Relaxed structures: I-42d CuInTe2(103) on P63/mmc WS2(0001)

1 cell of CuInTe2(103) on 8 of WS2(0001), with [010] along [11-20]; the film is strained by +2.0% and −1.9% in the plane and −0.3% along its normal. The learned potential PET-MAD placed the film on the substrate, for up to three pairs of terminations. DFT then relaxed up to 6 Å on each side of the interface, with the rest of the substrate held and the rest of the film rigid, and the same atoms of each slab alone.

The strained slab of I-42d CuInTe2(103) alone (14 Cu, 14 In and 28 Te atoms), relaxed in r2SCAN+rVV10:
56
Lattice="-6.3348 0 0 3.1674 -10.9722 0 0 0 38.4" pbc="T T F"
Te -3.78 -5.452 7.345
Te 2.38 -9.209 8.412
Cu 0.666 -4.418 8.424
Cu 1.067 -7.012 8.699
In -2.055 -0.339 9.486
Te -0.828 -2.891 9.63
In -2.701 -5.007 9.856
Te -0.945 -7.215 10.217
Cu -2.674 -9.179 10.642
Te -4.315 -0.292 11.157
Cu 0.681 -2.437 11.666
Te -4.116 -4.398 12.211
In 0.611 -6.676 12.483
Te 2.431 -8.785 12.92
In 0.633 -10.903 13.351
Te -0.929 -2.215 13.656
Cu -2.538 -4.138 14.213
Te -1.139 -6.251 14.634
Cu -2.537 -8.367 15.056
Te -0.931 -10.289 15.612
In -5.703 -1.603 15.918
Te -3.904 -3.718 16.35
In 0.633 -5.837 16.781
Te 2.238 -8.12 17.087
Cu 0.629 -10.043 17.643
Te -1.139 -1.184 18.064
Cu -2.537 -3.3 18.486
Te -0.931 -5.222 19.043
In -2.536 -7.508 19.349
Te -0.737 -9.624 19.78
In -5.701 -0.77 20.211
Te -4.096 -3.053 20.517
Cu 0.629 -4.976 21.073
Te 2.029 -7.09 21.495
Cu 0.63 -9.205 21.917
Te -0.931 -0.155 22.473
In -2.536 -2.442 22.779
Te -0.737 -4.557 23.211
In -2.534 -6.675 23.642
Te -0.929 -8.959 23.948
Cu -2.538 -10.882 24.504
Te -4.306 -2.023 24.925
Cu 0.63 -4.138 25.347
Te -4.107 -6.094 25.91
In 0.613 -8.378 26.191
Te 2.466 -10.446 26.643
In -2.542 -1.524 27.097
Te -1.079 -3.96 27.294
Cu -2.638 -5.904 28.047
Te -1.136 -8.016 28.371
Cu -2.608 -10.121 28.909
In -5.274 -3.471 28.953
Te -4.04 -1.065 29.423
In 1.176 -7.942 29.961
Te -3.898 -5.469 30.269
Te 2.338 -10.048 31.048

The interface (14 Cu, 14 In, 64 S, 28 Te and 32 W atoms), relaxed in r2SCAN+rVV10:
152
Lattice="-6.3348 0 0 3.1674 -10.9722 0 0 0 61.44" pbc="T T F"
S -1.583 -10.059 6.825
S 1.585 -10.059 6.825
S -3.166 -7.316 6.825
S 0.001 -7.316 6.825
S -4.75 -4.573 6.825
S -1.582 -4.573 6.825
S -3.166 -1.83 6.825
S 0.001 -1.83 6.825
W -3.168 -9.145 8.386
W 0 -9.145 8.386
W -1.584 -6.402 8.386
W 1.583 -6.402 8.386
W -3.168 -3.659 8.386
W 0 -3.659 8.386
W -4.752 -0.916 8.386
W -1.584 -0.916 8.386
S -1.584 -10.058 9.949
S 1.584 -10.058 9.949
S -3.167 -7.315 9.949
S 0 -7.315 9.949
S -4.751 -4.572 9.949
S -1.584 -4.572 9.949
S -3.167 -1.829 9.949
S 0 -1.829 9.949
S -3.167 -9.143 13.001
S 0 -9.143 13.001
S -1.584 -6.4 13.001
S 1.584 -6.4 13.001
S -3.167 -3.657 13.001
S 0 -3.657 13.001
S -4.751 -0.914 13.001
S -1.584 -0.914 13.001
W -1.584 -10.058 14.563
W 1.584 -10.058 14.563
W -3.167 -7.315 14.563
W 0 -7.315 14.563
W -4.751 -4.572 14.563
W -1.584 -4.572 14.563
W -3.167 -1.829 14.563
W 0 -1.829 14.563
S -3.167 -9.143 16.125
S 0 -9.143 16.125
S -1.584 -6.4 16.125
S 1.584 -6.4 16.125
S -3.167 -3.657 16.125
S 0 -3.657 16.125
S -4.751 -0.914 16.125
S -1.584 -0.914 16.125
S -1.584 -10.058 19.211
S 1.584 -10.058 19.211
S -3.167 -7.315 19.211
S 0 -7.315 19.211
S -4.751 -4.572 19.211
S -1.584 -4.572 19.211
S -3.167 -1.829 19.211
S 0 -1.829 19.211
W -3.167 -9.143 20.773
W 0 -9.143 20.773
W -1.584 -6.4 20.773
W 1.584 -6.4 20.773
W -3.167 -3.657 20.773
W 0 -3.657 20.773
W -4.751 -0.914 20.773
W -1.584 -0.914 20.773
S -1.584 -10.058 22.335
S 1.584 -10.058 22.335
S -3.167 -7.315 22.335
S 0 -7.315 22.335
S -4.751 -4.572 22.335
S -1.584 -4.572 22.335
S -3.167 -1.829 22.335
S 0 -1.829 22.335
S -3.165 -9.155 25.398
S -0.001 -9.16 25.401
S -1.581 -6.407 25.388
S 1.582 -6.408 25.389
S -3.169 -3.674 25.386
S -0.001 -3.662 25.395
S -4.761 -0.915 25.39
S -1.581 -0.918 25.387
W -3.166 -7.319 26.95
W -3.173 -1.841 26.934
W -1.585 -10.069 26.969
W 1.585 -10.068 26.964
W 0.001 -7.325 26.951
W -4.752 -4.579 26.955
W -1.584 -4.579 26.956
W -0.003 -1.835 26.96
S -3.167 -9.139 28.52
S 0.004 -9.149 28.535
S -1.577 -6.409 28.51
S 1.579 -6.408 28.511
S -3.169 -3.661 28.517
S -0.001 -3.665 28.527
S -4.742 -0.934 28.519
S -1.604 -0.936 28.504
Te -0.219 -0.218 31.49
Te -3.112 -6.444 31.861
In 1.867 -8.844 32.097
Te -3.142 -2.08 32.572
In -4.622 -4.386 32.977
Cu -4.788 -0.239 33.31
Te -0.408 -8.987 33.722
Cu -1.887 -6.899 34.069
Te -0.29 -4.992 34.785
In -1.76 -2.567 34.979
Te 0.1 -0.534 35.473
In 1.392 -9.427 35.864
Te -3.346 -7.132 36.186
Cu 1.411 -5.18 36.739
Te -3.524 -3.067 37.16
Cu -4.923 -0.951 37.582
Te -0.15 -10.001 38.138
In -1.754 -7.715 38.444
Te 0.045 -5.599 38.876
In -1.752 -3.481 39.307
Te -0.147 -1.197 39.613
Cu 1.411 -10.247 40.169
Te -3.524 -8.134 40.591
Cu 1.412 -6.018 41.013
Te -3.317 -4.096 41.569
In -4.921 -1.809 41.875
Te 0.045 -10.666 42.307
In -1.752 -8.548 42.738
Te -0.147 -6.264 43.043
Cu -1.756 -4.341 43.6
Te -0.357 -2.228 44.021
Cu -1.755 -0.113 44.443
Te -3.317 -9.162 44.999
In 1.413 -6.876 45.305
Te -3.122 -4.761 45.737
In -4.92 -2.643 46.168
Te -3.315 -0.359 46.474
Cu -1.756 -9.408 47.03
Te -0.357 -7.295 47.452
Cu -1.755 -5.18 47.874
Te -0.15 -3.257 48.43
In -1.754 -0.971 48.736
Te -3.123 -9.828 49.168
In 1.394 -7.72 49.598
Te -3.322 -5.449 49.878
Cu -4.857 -3.481 50.421
Te -3.532 -1.324 50.927
Cu -1.95 -10.261 51.47
Te -0.177 -8.267 51.849
In -1.897 -6.036 52.225
Te -0.06 -3.896 52.448
In -1.232 -1.319 52.543
Cu 1.815 -8.007 53.387
Cu 1.459 -5.452 53.618
Te -3.179 -10.217 53.732
Te -2.989 -6.499 54.736

The strained slab of I-42d CuInTe2(103) alone (14 Cu, 14 In and 28 Te atoms), relaxed in r2SCAN+rVV10:
56
Lattice="-6.3348 0 0 3.1674 -10.9722 0 0 0 38.4" pbc="T T F"
Te -0.051 -0.095 7.366
Te -3.111 -6.488 8.149
In 1.943 -8.954 8.413
Te -3.245 -2.086 8.975
In -4.516 -4.48 9.413
Cu -4.974 -0.212 9.485
Te -0.37 -9.043 10.004
Cu -1.84 -6.934 10.355
Te -0.293 -4.987 11.098
In -1.752 -2.544 11.302
Te 0.098 -0.499 11.746
In 1.387 -9.41 12.183
Te -3.329 -7.124 12.479
Cu 1.412 -5.169 13.046
Te -3.524 -3.056 13.467
Cu -4.922 -0.941 13.889
Te -0.149 -9.99 14.446
In -1.753 -7.704 14.752
Te 0.046 -5.589 15.184
In -1.751 -3.471 15.614
Te -0.147 -1.187 15.92
Cu 1.412 -10.236 16.476
Te -3.524 -8.123 16.898
Cu 1.413 -6.007 17.32
Te -3.316 -4.085 17.876
In -4.921 -1.799 18.182
Te 0.046 -10.656 18.614
In -1.751 -8.538 19.045
Te -0.147 -6.254 19.351
Cu -1.756 -4.331 19.907
Te -0.356 -2.218 20.328
Cu -1.755 -0.102 20.75
Te -3.316 -9.152 21.306
In 1.414 -6.866 21.613
Te -3.122 -4.75 22.044
In -4.919 -2.632 22.475
Te -3.314 -0.348 22.781
Cu -1.756 -9.398 23.337
Te -0.356 -7.285 23.759
Cu -1.755 -5.169 24.181
Te -0.149 -3.247 24.737
In -1.753 -0.96 25.043
Te -3.122 -9.817 25.475
In 1.395 -7.709 25.905
Te -3.322 -5.439 26.185
Cu -4.856 -3.47 26.728
Te -3.531 -1.313 27.235
Cu -1.95 -10.251 27.777
Te -0.177 -8.256 28.156
In -1.896 -6.025 28.532
Te -0.06 -3.885 28.755
In -1.231 -1.308 28.85
Cu 1.816 -7.997 29.694
Cu 1.46 -5.441 29.925
Te -3.178 -10.207 30.039
Te -2.988 -6.488 31.044
